Relaxed structures from a DFT study of the gas-phase insertion WH2Cp2 + SiH2 → WH(SiH3)Cp2

They can include metastable forms and fragments. Learned potentials proposed many of the starting structures.

The reactants' complex (10 C, 14 H, 1 Si and 1 W atoms, singlet), relaxed in ωB97X-D3(BJ):
26
pbc="F F F"
W -0.02 -0.062 -0.083
C -1.38 -1.62 1.021
H -2.157 -1.302 1.715
C -0.01 -1.843 1.346
H 0.423 -1.827 2.344
C 0.653 -2.186 0.119
H 1.695 -2.485 0.025
C -0.306 -2.142 -0.95
H -0.129 -2.382 -1.996
C -1.563 -1.796 -0.37
H -2.5 -1.641 -0.901
C 1.404 0.715 -1.659
H 1.456 0.322 -2.672
C 0.646 1.851 -1.236
H -0.046 2.424 -1.849
C 0.909 2.083 0.134
H 0.424 2.843 0.743
C 1.826 1.101 0.605
H 2.245 1.046 1.607
C 2.147 0.26 -0.515
H 2.876 -0.547 -0.513
H -1.24 0.421 -1.143
H -0.827 0.807 1.197
Si -2.466 1.406 0.75
H -1.923 2.674 0.106
H -2.135 1.881 2.174
